Relaxed structures from a DFT study of an N vacancy near the interface of SiO2 on Si3N4

They can include metastable forms and reference structures, such as a clean host or a free molecule. Learned potentials proposed many of the starting structures, and made any amorphous part.

A periodic cell (H22N161O150Si194, charge -2, net moment 1 μB), relaxed in HSE06:
527
Lattice="11.3 11.3 0 -11.3 11.3 0 0.0291 0.0511 25.4063" pbc="T T T"
O -4.999 10.13 0.142
O 6.299 10.151 0.135
Si 6.854 8.626 0.22
N 1.79 6.466 0.348
Si -4.424 8.615 0.254
Si -8.078 9.72 0.316
Si 3.211 9.737 0.303
O -0.789 10.582 0.321
O -2.276 17.183 0.331
N 1.795 17.781 0.344
O -2.31 5.918 0.372
N -0.578 7.86 0.44
O 10.46 10.585 0.38
N -0.585 19.175 0.432
Si -1.654 13.549 0.681
Si -1.675 2.234 0.756
O 4.996 5.915 0.761
N -7.105 8.356 0.827
N 4.186 8.368 0.777
O 5.01 17.207 0.799
N 1.679 9.266 0.884
O -0.211 14.258 0.93
N 1.674 20.578 0.879
O -0.226 2.935 0.978
Si 1.142 2.013 1.101
N -7.517 11.134 1.093
N 3.779 11.146 1.093
Si 1.158 13.335 1.059
Si -5.18 16.085 1.056
Si 6.141 16.082 1.1
N -3.013 3.078 1.331
Si 3.474 3.82 1.324
Si -5.787 10.902 1.287
Si 5.508 10.903 1.293
N -2.99 14.391 1.267
Si 3.486 15.139 1.333
Si -1.29 6.608 1.421
Si -1.294 17.912 1.39
N -5.023 12.332 1.602
N 6.272 12.321 1.654
O -8.741 13.829 1.685
O 2.557 13.854 1.684
N -6.212 14.804 1.703
N 5.092 14.802 1.729
N -4.662 7.954 1.837
N 6.608 7.955 1.794
N -2.028 12.171 1.81
Si -0.669 11.133 1.881
Si 10.619 11.12 1.939
N 9.268 12.17 1.924
N -0.105 5.483 1.998
Si 1.507 6.119 1.966
N -0.083 16.837 2.005
Si 1.542 17.452 1.97
Si -3.517 12.896 2.056
Si 7.769 12.887 2.137
N 0.681 12.196 2.209
N 0.666 0.879 2.266
N 2.705 4.954 2.325
Si 5.012 8.399 2.343
N 2.723 16.273 2.335
N -4.182 5.271 2.446
Si -6.254 8.411 2.39
N -4.192 16.566 2.394
Si 1.303 9.187 2.581
Si 1.326 20.504 2.587
Si 5.511 13.449 2.742
Si -5.772 13.451 2.708
Si -3.267 3.881 2.846
N 5.191 10.031 2.795
N -6.084 10.052 2.802
Si -3.254 15.191 2.776
N -2.182 18.4 2.845
N -2.14 7.095 2.906
N -0.315 9.777 2.85
Si -7.536 11.017 2.894
Si 3.754 11.015 2.892
Si -3.934 18.205 2.909
H -1.001 20.32 2.915
N -0.304 21.057 2.898
Si -3.891 6.913 2.964
H -1.03 9.068 2.961
N 1.45 7.531 3.071
N 1.517 18.857 3.064
H 3.579 6.85 3.356
N -4.212 13.846 3.388
N 7.054 13.845 3.446
Si -0.326 4.582 3.456
N -8.906 10.185 3.53
N 2.379 10.183 3.514
Si -0.32 15.976 3.47
H 3.641 18.199 3.508
N 4.357 7.437 3.604
N -6.981 12.564 3.609
N 4.303 12.556 3.646
N 0.88 3.4 3.734
N -6.862 7.482 3.709
N 0.862 14.756 3.742
N -1.807 15.191 3.713
N -1.805 3.809 3.757
Si 2.375 4.223 3.837
Si 0.703 13.019 3.824
Si 2.377 15.55 3.846
Si 0.727 1.673 3.899
H -1.577 13.186 4.112
H -1.571 1.627 4.305
N -0.836 12.585 4.428
Si -1.635 6.687 4.542
N 6.746 7.284 4.527
Si -1.68 18.107 4.501
N -0.138 5.954 4.628
N -4.438 7.354 4.587
N -0.157 17.402 4.637
N -0.721 1.223 4.663
N 2.413 5.65 4.718
Si 1.326 6.886 4.716
N 2.401 16.971 4.727
Si 1.368 18.259 4.719
N -9.301 12.411 4.929
N 1.954 12.459 4.889
N 3.424 3.505 4.964
N 3.437 14.838 4.98
N -2.833 5.527 5.138
Si 5.155 7.133 5.092
Si 1.879 10.733 5.093
Si -7.741 13.149 5.099
Si 3.52 13.174 5.119
Si -6.015 7.202 5.18
Si -9.348 10.688 5.163
H -3.807 13.741 5.183
N -2.794 16.886 5.164
H 7.366 13.813 5.261
Si -2.222 15.333 5.441
Si -2.241 3.99 5.489
N -2.22 19.284 5.645
Si 8.163 9.457 5.72
N 0.326 10.424 5.666
N -2.004 7.753 5.849
Si -0.999 11.617 5.773
Si -3.485 6.825 5.944
N -3.142 13.992 5.92
Si -3.549 18.153 5.886
N 0.457 21.603 5.884
Si 3.291 4.949 5.953
N 4.847 5.623 5.98
Si 10.456 11.504 5.999
N 8.034 14.046 5.997
Si 3.316 16.306 5.954
N 4.881 16.969 6.039
H -5.606 10.736 6.09
N 1.791 7.662 6.202
N -8.101 10.163 6.218
N 8.882 10.91 6.249
N 1.952 19.033 6.172
N 3.005 10.15 6.265
N -2.327 10.652 6.257
H -0.424 16.337 6.346
H -0.377 4.912 6.384
N 4.925 8.234 6.43
H 5.477 10.699 6.393
N -6.15 8.296 6.547
N -6.995 12.847 6.615
N -1.039 15.573 6.601
N -1.062 4.223 6.66
N 4.148 12.856 6.705
Si 3.26 8.504 6.762
Si -7.85 8.557 6.788
Si -6.799 11.135 6.84
Si -1.96 9.064 6.888
Si 4.226 11.143 6.987
N 7.315 9.354 7.31
N -0.547 12.17 7.304
N -4.358 17.928 7.345
N 2.273 5.108 7.357
N -4.275 6.55 7.413
Si 0.367 10.65 7.381
N 2.285 16.497 7.354
Si -5.495 16.581 7.384
Si -3.756 13.803 7.51
N -5.145 14.886 7.53
Si 5.81 16.57 7.464
N -0.451 0.595 7.592
Si 7.505 13.761 7.602
Si 0.654 21.799 7.625
Si 1.808 6.727 7.73
Si 6.16 8.187 7.724
Si -3.234 10.896 7.734
N 6.084 14.842 7.701
Si 1.89 18.145 7.7
N -3.539 9.157 7.752
Si 8.021 10.863 7.776
N -4.385 12.169 7.809
Si -4.92 8.151 7.875
N -0.503 9.275 7.942
N 6.829 12.166 7.98
Si -6.514 13.872 8.017
Si 4.679 13.867 8.12
Si -0.959 3.658 8.243
N 1.626 11.517 8.169
Si -0.998 15.139 8.223
N 0.675 3.035 8.26
N 3.133 7.655 8.292
N -9.423 11.548 8.285
N 0.61 14.476 8.307
N 3.247 18.999 8.286
Si 0.537 12.811 8.424
N -2.277 2.567 8.474
N -6.795 10.785 8.52
N -2.325 14.064 8.502
Si 0.663 1.389 8.627
Si 2.03 3.969 8.631
Si 1.966 15.415 8.634
N 4.196 10.853 8.703
N 4.918 5.535 8.803
N 0.566 6.904 8.922
N -7.908 14.36 8.872
N 3.265 14.429 8.902
N 4.922 16.863 8.877
N 0.646 18.443 8.86
N 8.916 10.959 9.218
N -2.37 11.196 9.19
Si -5.495 11.711 9.163
Si 5.659 11.679 9.235
Si 0.257 8.565 9.29
Si 0.671 20.14 9.294
Si 4.284 6.992 9.403
N 5.568 8.169 9.386
Si -6.964 7.051 9.46
N -5.629 8.16 9.487
Si -8.328 10.976 9.487
Si 2.587 10.965 9.454
N -1.027 16.309 9.471
N -1.035 4.764 9.564
Si 9.511 12.601 9.585
Si -1.878 12.807 9.594
N -5.909 13.272 9.564
H -6.037 16.253 9.556
H 5.278 16.297 9.636
N 5.061 13.155 9.73
H -1.951 16.603 9.756
N 1.696 9.529 9.871
N -9.176 9.545 10.017
N -0.201 12.599 9.981
N -0.166 1.245 10.117
N 1.768 4.807 10.122
N 1.699 16.257 10.114
Si 0.272 17.227 10.111
H -1.778 4.549 10.213
Si 0.276 5.664 10.176
N 6.428 10.621 10.276
N -4.768 10.687 10.297
Si -7.436 13.536 10.398
Si 3.537 13.621 10.43
Si 8.019 11.124 10.666
Si -3.192 11.191 10.685
N -8.092 12.063 10.706
N 2.401 12.295 10.691
Si 5.803 9.128 10.801
H -2.362 18.709 10.792
N -0.186 20.228 10.794
N -0.391 8.632 10.875
Si -5.39 9.19 10.852
N 8.396 12.805 10.887
N 3.88 6.475 10.998
H -2.494 6.978 11.021
N -2.835 12.896 10.989
N 3.858 17.85 11.044
Si 2.982 4.961 11.313
Si 2.882 16.404 11.342
Si 0.647 12.158 11.377
Si 1.161 9.18 11.463
Si 1.333 20.749 11.53
Si -1.212 19.129 11.615
Si 0.663 1.349 11.708
Si -1.315 7.473 11.743
N -7.475 14.786 11.662
N 3.591 14.835 11.708
N -0.105 17.769 11.732
N -0.115 6.19 11.806
O 6.956 8.718 11.905
O -4.195 8.78 11.914
N 4.402 9.149 11.875
N -6.756 9.206 11.948
Si 3.75 7.596 12.289
Si -7.514 7.702 12.332
N 0.898 10.652 12.263
N -10.342 10.847 12.343
N -2.553 10.781 12.252
N 8.573 10.77 12.257
N 2.024 7.977 12.402
Si -2.202 12.493 12.5
Si 8.885 12.505 12.497
N 2.102 19.443 12.485
N -0.497 12.905 12.602
O 2.278 5.388 12.735
N -0.844 1.689 12.762
O 2.159 16.802 12.753
Si 1.161 6.547 12.906
Si 1.145 18.069 12.902
Si 7.321 9.929 12.979
Si -3.835 9.965 13.005
N 5.963 11.036 13.014
O -5.64 16.03 12.96
O 5.584 16.005 12.965
N -5.173 11.095 13.057
N -1.673 19.618 13.212
N -1.67 8.111 13.295
Si 4.521 10.191 13.297
Si -6.681 10.306 13.324
Si -6.75 14.838 13.259
Si 4.436 14.865 13.256
H -1.196 20.49 13.427
H -1.106 8.933 13.479
O 3.177 11.058 13.535
O -7.999 11.182 13.646
O 7.778 13.021 13.597
O 5.159 13.476 13.585
N 4.68 7.039 13.726
O -3.226 12.968 13.688
O -5.855 13.575 13.686
N -6.631 7.056 13.756
Si 1.617 10.702 13.801
Si -9.607 10.915 13.837
O -3.787 18.067 13.825
Si -5.301 5.956 13.914
O -3.847 6.733 13.873
Si 6.319 12.433 13.93
Si -5.235 17.28 13.886
Si -4.755 12.466 13.986
Si 0.116 13.182 14.142
Si 0.007 2.009 14.159
O 1.192 14.371 14.197
O 1.019 3.27 14.347
Si -2.848 19.286 14.424
O 0.82 6.808 14.488
Si -2.878 7.916 14.488
O 0.782 18.308 14.482
O 3.554 3.742 14.584
N -3.688 9.432 14.643
N 7.505 9.425 14.622
O 0.885 11.845 14.643
O 3.551 15.123 14.638
O 1.386 9.38 14.669
O -10.41 12.028 14.672
O 1.477 20.89 14.751
N 4.785 9.517 14.89
N -6.404 9.558 14.894
Si -6.786 7.945 15.23
Si 4.487 7.885 15.215
O -1.035 13.492 15.213
O -1.111 2.249 15.309
O -5.105 5.175 15.333
O -5.032 16.517 15.315
Si 2.203 3.349 15.44
Si 1.483 7.965 15.427
O 6.277 11.811 15.447
Si 2.221 14.612 15.431
Si 1.508 19.442 15.417
O -4.837 11.826 15.494
Si -4.974 10.187 15.622
Si 6.226 10.17 15.604
O 3.009 7.59 15.769
O 3.023 19.001 15.773
O -2.185 7.711 15.936
O -2.137 19.079 15.865
O 5.572 7.403 16.345
O -8.876 13.237 16.275
O 2.407 13.189 16.253
O -5.71 7.403 16.352
O 1.493 15.672 16.466
O 1.58 4.418 16.567
Si -4.996 5.984 16.718
Si -4.957 17.312 16.707
Si -1.06 13.306 16.806
O -0.817 17.114 16.829
Si -1.045 2.011 16.873
O -0.824 5.753 16.867
O 0.822 8.194 16.882
O 0.828 19.58 16.882
Si -2.02 6.767 17.232
O -5.106 9.961 17.244
O 6.14 9.964 17.228
O -2.544 12.846 17.169
O 8.77 12.844 17.244
Si -1.99 18.162 17.183
O 0.093 0.966 17.32
O 0.081 12.282 17.289
O -3.478 17.512 17.334
O -3.509 6.113 17.357
Si -9.601 12.228 17.367
Si 1.685 12.191 17.367
Si 0.18 15.986 17.4
Si 0.227 4.672 17.461
O -9.302 10.607 17.497
O 1.947 10.563 17.471
O -0.747 14.684 17.55
O -0.663 3.353 17.668
O -5.78 16.419 17.732
O 5.451 16.424 17.748
Si 1.21 9.228 18.081
Si 1.237 20.588 18.089
O -6.586 14.09 18.395
O 4.676 14.087 18.382
O -1.661 7.508 18.648
Si -5.448 10.764 18.61
Si 5.836 10.762 18.607
Si -3.313 13.08 18.555
Si 7.962 13.091 18.593
O -3.996 14.547 18.617
O 7.261 14.551 18.619
O -1.624 18.89 18.603
O -0.213 9.679 18.72
O -4.447 11.995 18.73
O 6.828 11.996 18.733
O 2.265 12.847 18.734
O -9.016 12.879 18.742
Si -5.472 15.21 18.734
Si 5.789 15.212 18.737
O -6.896 11.464 18.766
O 4.38 11.451 18.767
O -0.172 21.046 18.76
O 0.573 16.412 18.895
O 0.576 5.165 18.952
Si -7.457 12.941 19.135
Si 3.828 12.931 19.131
O 2.078 8.39 19.2
O 2.102 19.719 19.193
Si -1.328 8.832 19.533
Si -1.305 20.191 19.531
O -2.233 12.778 19.712
O -2.737 9.574 19.784
O 8.575 9.617 19.777
O 9.015 12.822 19.777
O -5.261 9.83 19.932
O 6.043 9.827 19.924
O 3.825 6.561 20.213
O -5.556 15.931 20.172
O 5.724 15.927 20.179
O 3.833 17.876 20.213
Si 0.732 4.982 20.539
Si 2.497 7.47 20.488
Si 0.736 16.28 20.489
Si 2.501 18.785 20.469
O 1.825 3.808 20.748
O -7.38 13.405 20.684
O 3.916 13.407 20.673
O 1.838 15.117 20.71
Si -3.931 9.832 20.859
Si 7.374 9.844 20.852
O 1.313 17.747 20.917
O 1.323 6.442 20.987
O -0.7 8.732 21.043
Si 4.83 5.605 21.074
Si 4.829 16.919 21.081
O -0.705 20.064 21.053
Si -2.329 12.272 21.242
O -0.649 4.542 21.33
Si 8.949 12.291 21.294
O -0.644 15.843 21.28
Si 3.123 3.232 21.518
O -3.634 11.313 21.502
O 7.652 11.312 21.532
Si 3.128 14.546 21.499
O -1.066 11.344 21.619
O 10.228 11.371 21.642
O 2.882 8.465 21.722
O 2.872 19.757 21.724
O 3.992 4.531 21.957
O -5.516 6.532 21.984
O 5.782 6.529 21.97
O -4.034 8.699 22.015
O 7.277 8.694 21.989
O -2.33 13.692 22.026
O 3.981 15.847 21.959
Si -0.469 9.935 22.134
O 8.947 13.7 22.099
Si -0.462 21.265 22.146
O -10.182 10.266 22.373
O 1.106 10.251 22.361
Si -1.255 14.842 22.442
Si -1.258 3.541 22.494
O -8.644 13.755 22.833
O 2.656 13.766 22.807
Si -4.493 7.391 22.881
Si 6.806 7.395 22.857
O -0.019 2.663 23.02
Si -9.115 9.207 22.968
Si 2.183 9.209 22.964
O -0.01 13.987 22.992
O -3.22 6.462 23.277
O -3.219 17.774 23.262
O -1.168 9.439 23.499
O -1.156 20.781 23.518
Si 1.401 2.924 23.705
O -1.958 4.325 23.728
Si 1.408 14.247 23.679
O -1.98 15.618 23.665
O 1.436 4.604 23.764
O 1.28 8.15 23.802
O 1.454 15.924 23.75
O 1.27 19.451 23.797
O 3.659 6.532 23.997
O 3.684 17.841 24.02
O -8.079 9.817 24.069
O 3.203 9.852 24.058
N -5.181 7.773 24.404
N 6.1 7.789 24.366
Si -2.971 16.65 24.416
Si -2.971 5.356 24.451
Si 2.528 5.494 24.586
Si 2.54 16.807 24.588
H -1.737 13.116 24.714
H 9.53 13.077 24.798
O 1.485 1.878 24.941
O 1.51 13.195 24.907
O -4.372 4.744 25.033
O -4.38 16.053 24.997
Si 4.697 7.16 25.11
Si -1.335 9.26 25.093
Si -1.352 20.574 25.102
O 3.344 4.225 25.182
Si -6.587 7.154 25.152
O 3.349 15.537 25.19
O 8.428 8.874 25.329
Si 1.078 7.988 25.393
O -2.855 8.889 25.36
Si 1.071 19.3 25.389
